Relaxed point defects in NaSi6N4 (P1)

Each is one defect in a periodic cell, named by the atoms that it adds and removes. Nearby atoms may have rearranged, and its site needn't be the most stable one. Unless it was free, the lattice is the bulk crystal's, which may come from another functional.

One N vacancy (N63Na16Si96), relaxed in r2SCAN:
175
Lattice="-0.0739 0.6702 10.8143 -9.8445 -0.3259 -5.34 -1.2135 -22.1613 -0.013" pbc="T T T"
Si -9.844 -9.242 -4.832
Na -9.839 -20.111 -4.682
Si -8.491 -1.048 -4.54
Si -8.471 -4.278 -4.358
Si -9.449 -14.789 -4.138
N -8.676 -2.638 -4.029
N -10.468 -18.001 -3.708
N -10.487 -22.106 -3.421
Si -8.692 -10.665 -3.38
N -9.245 -5.268 -3.099
N -8 -17.932 -2.38
Si -9.71 -18.297 -2.157
Si -7.832 -14.683 -2.246
Si -7.448 -9.08 -2.189
N -8.03 -22.086 -2.096
Si -4.995 -11.988 -1.961
Si -9.734 -21.54 -1.94
Si -9.936 -11.987 -1.927
N -6.794 -4.988 -1.845
N -9.901 -19.901 -1.652
N -5.002 -19.901 -1.672
Na -8.717 -2.439 -1.694
Na -3.571 -2.444 -1.741
Si -3.525 -5.549 -1.576
Si -8.472 -5.525 -1.538
Si -7.257 -16.781 -1.293
Na -7.391 -19.879 -1.133
N -5.547 -17.156 -1.066
N -10.49 -17.163 -1.03
Si -6.107 -10.355 -0.817
Si -6.038 -0.84 -0.806
Si -6.015 -3.987 -0.652
N -4.343 -0.388 -0.719
N -9.291 -0.339 -0.668
Si -3.663 -13.261 -0.575
Si -8.6 -13.255 -0.542
Si -3.295 -7.652 -0.516
Si -8.221 -7.641 -0.503
N -9.271 -4.408 -0.453
N -4.323 -4.369 -0.509
N -3.083 -17.146 0.22
N -8.025 -17.143 0.253
Si -4.771 -16.677 0.448
Si -9.712 -16.674 0.481
Si -4.942 -8.906 0.544
Si -7.363 -11.658 0.635
Si -2.423 -11.664 0.599
Si -9.876 -8.891 0.568
N -1.887 -0.282 0.629
Na -9.877 -19.763 0.717
Na -4.927 -19.765 0.69
N -6.822 -0.312 0.669
N -1.857 -4.33 0.836
Si -3.583 -0.722 0.846
N -6.792 -4.277 0.868
Si -8.544 -0.712 0.877
Si -3.563 -3.937 1.029
Si -8.528 -3.936 1.059
N -7.481 -19.741 1.225
N -2.532 -19.737 1.209
Si -4.55 -14.456 1.238
Si -9.491 -14.451 1.267
N -3.808 -2.305 1.342
Si -6.625 -7.525 1.388
Si -1.677 -7.541 1.363
N -8.739 -2.3 1.363
Si -7.272 -18.094 1.522
Si -2.329 -18.092 1.493
Si -2.344 -21.309 1.73
N -10.508 -17.659 1.698
N -5.568 -17.667 1.661
Si -7.276 -21.305 1.764
N -5.575 -21.76 1.941
Na -1.239 -2.257 1.852
N -10.518 -21.754 1.984
Si -8.725 -10.317 2.024
Si -3.788 -10.333 1.995
Na -6.19 -2.244 1.958
Si -6.232 -13.089 2.093
Si -1.288 -13.095 2.055
Si -6.05 -5.33 2.092
Si -1.112 -5.346 2.061
N -9.28 -4.944 2.306
N -4.338 -4.948 2.263
N -8.036 -17.606 3.022
N -3.099 -17.606 2.99
Si -2.93 -14.354 3.128
Si -4.815 -17.956 3.216
Si -7.877 -14.352 3.161
Si -7.48 -8.733 3.214
Si -2.54 -8.749 3.181
N -8.056 -21.647 3.309
N -3.12 -21.646 3.282
Si -9.753 -17.953 3.251
Si -4.823 -21.18 3.43
Si -5.034 -11.654 3.449
Si -9.76 -21.176 3.466
Si -9.973 -11.643 3.475
N -1.879 -4.788 3.547
N -6.818 -4.772 3.572
N -5.041 -19.548 3.725
Na -8.673 -2.106 3.729
Na -3.729 -2.112 3.696
N -9.97 -19.545 3.763
Si -3.565 -5.231 3.834
Si -8.502 -5.222 3.871
Si -7.296 -16.451 4.111
Si -2.355 -16.454 4.079
N -1.344 -2.097 4.208
Na -7.427 -19.521 4.313
Na -2.473 -19.525 4.255
N -5.584 -16.814 4.341
N -6.277 -2.092 4.262
N -10.524 -16.811 4.376
Si -1.158 -0.47 4.539
Si -6.146 -10.016 4.588
Si -1.198 -10.022 4.553
Si -6.084 -0.464 4.568
Si -6.063 -3.687 4.728
Si -1.139 -3.69 4.697
N -9.318 0.011 4.737
N -4.38 0.002 4.698
Si -3.697 -12.923 4.833
Si -8.643 -12.919 4.863
Si -8.272 -7.323 4.918
Si -3.336 -7.334 4.879
N -4.359 -4.093 4.912
N -9.297 -4.089 4.952
N -3.121 -16.813 5.627
N -8.061 -16.825 5.659
Si -9.746 -16.343 5.89
Si -4.808 -16.344 5.857
Si -7.401 -11.324 6.037
Si -2.458 -11.322 6.007
Si -4.983 -8.569 5.956
N -1.924 0.048 6.04
Na -4.965 -19.445 6.09
N -6.86 0.057 6.064
N -1.896 -3.99 6.246
Si -3.628 -0.386 6.238
N -6.83 -3.994 6.27
Si -3.61 -3.612 6.421
N -2.573 -19.404 6.614
Si -4.584 -14.122 6.645
N -7.524 -19.411 6.693
N -3.851 -1.974 6.747
Si -6.666 -7.195 6.817
Si -1.72 -7.203 6.764
Si -7.307 -17.758 6.942
Si -2.367 -17.758 6.901
Si -2.38 -20.975 7.135
N -5.601 -17.342 7.07
Si -7.315 -20.992 7.167
Na -6.227 -1.921 7.286
Na -1.269 -1.924 7.266
N -5.615 -21.438 7.357
Si -3.824 -9.99 7.405
Si -6.266 -12.751 7.495
Si -1.326 -12.755 7.462
Si -6.089 -4.986 7.498
Si -1.153 -5.008 7.465
N -4.379 -4.608 7.681
N -3.137 -17.277 8.401
Si -2.967 -14.018 8.533
Si -4.851 -17.633 8.628
Si -2.581 -8.399 8.59
N -3.156 -21.324 8.688
Si -4.857 -20.859 8.832
N -1.917 -4.437 8.952
Si -2.392 -16.118 9.485
N -1.348 -1.761 9.628
Na -2.513 -19.197 9.668
Si -1.174 -0.131 9.947
Si -1.246 -9.686 9.959
Si -1.153 -3.357 10.107
